Relaxed structures: RaCoTeO6

One point defect at a time was put into RaCoTeO6: Ne interstitial; Cu interstitial. The perfect cell has 27 atoms. Its lattice was held, and the atoms relaxed.

RaCoTeO6 (P312), spin-polarized, relaxed in r2SCAN (VASP):
{"group": "P312", "cell": {"a": 5.071, "c": 6.019}, "sites": [["Co", "1d", "1/3", "2/3", 0.5], ["O", "6l", 0.0073, 0.3928, 0.6802], ["Ra", "1a", 0, 0, 0], ["Te", "1f", "2/3", "1/3", 0.5]]}

RaCoTeO6 (P312), spin-polarized, relaxed in PBEsol (VASP):
{"group": "P312", "cell": {"a": 5.078, "c": 5.945}, "sites": [["Co", "1d", "1/3", "2/3", 0.5], ["O", "6l", 0.0112, 0.3943, 0.6833], ["Ra", "1a", 0, 0, 0], ["Te", "1f", "2/3", "1/3", 0.5]]}

A neutral Ne interstitial in RaCoTeO6 (P312), 27-atom cell, spin-polarized, relaxed in r2SCAN (VASP):
{"group": "R32", "cell": {"a": 8.783, "c": 18.056}, "sites": [["Co", "9d", 0, 0.6677, 0], ["Ne", "3b", 0, 0, 0.5], ["O", "18f", 0.0703, 0.8651, 0.9391], ["O", "18f", 0.0726, 0.8644, 0.2713], ["O", "18f", 0.0817, 0.8711, 0.6101], ["Ra", "9e", 0, 0.3414, 0.5], ["Te", "3a", 0, 0, 0], ["Te", "6c", 0, 0, 0.3306]]}

A neutral Ne interstitial in RaCoTeO6 (P312), 27-atom cell, spin-polarized, relaxed in PBEsol (VASP):
{"group": "R32", "cell": {"a": 8.795, "c": 17.834}, "sites": [["Co", "9e", 0, 0.6679, 0.5], ["Ne", "3a", 0, 0, 0], ["O", "18f", 0.0699, 0.863, 0.4381], ["O", "18f", 0.0725, 0.8618, 0.7701], ["O", "18f", 0.0826, 0.8698, 0.1095], ["Ra", "9d", 0, 0.3416, 0], ["Te", "3b", 0, 0, 0.5], ["Te", "6c", 0, 0, 0.1694]]}

A neutral Cu interstitial in RaCoTeO6 (P312), 27-atom cell, spin-polarized, relaxed in r2SCAN (VASP):
{"group": "R32", "cell": {"a": 8.783, "c": 18.056}, "sites": [["Co", "9d", 0, 0.6642, 0], ["Cu", "3b", 0, 0, 0.5], ["O", "18f", 0.0729, 0.8673, 0.2746], ["O", "18f", 0.0738, 0.8708, 0.6012], ["O", "18f", 0.0746, 0.8673, 0.9408], ["Ra", "9e", 0, 0.3597, 0.5], ["Te", "3a", 0, 0, 0], ["Te", "6c", 0, 0, 0.3355]]}

A neutral Cu interstitial in RaCoTeO6 (P312), 27-atom cell, spin-polarized, relaxed in PBEsol (VASP):
{"group": "R32", "cell": {"a": 8.795, "c": 17.834}, "sites": [["Co", "9e", 0, 0.6651, 0.5], ["Cu", "3a", 0, 0, 0], ["O", "18f", 0.0715, 0.8679, 0.1003], ["O", "18f", 0.0746, 0.8649, 0.4397], ["O", "18f", 0.0751, 0.8664, 0.7733], ["Ra", "9d", 0, 0.3567, 0], ["Te", "3b", 0, 0, 0.5], ["Te", "6c", 0, 0, 0.1659]]}
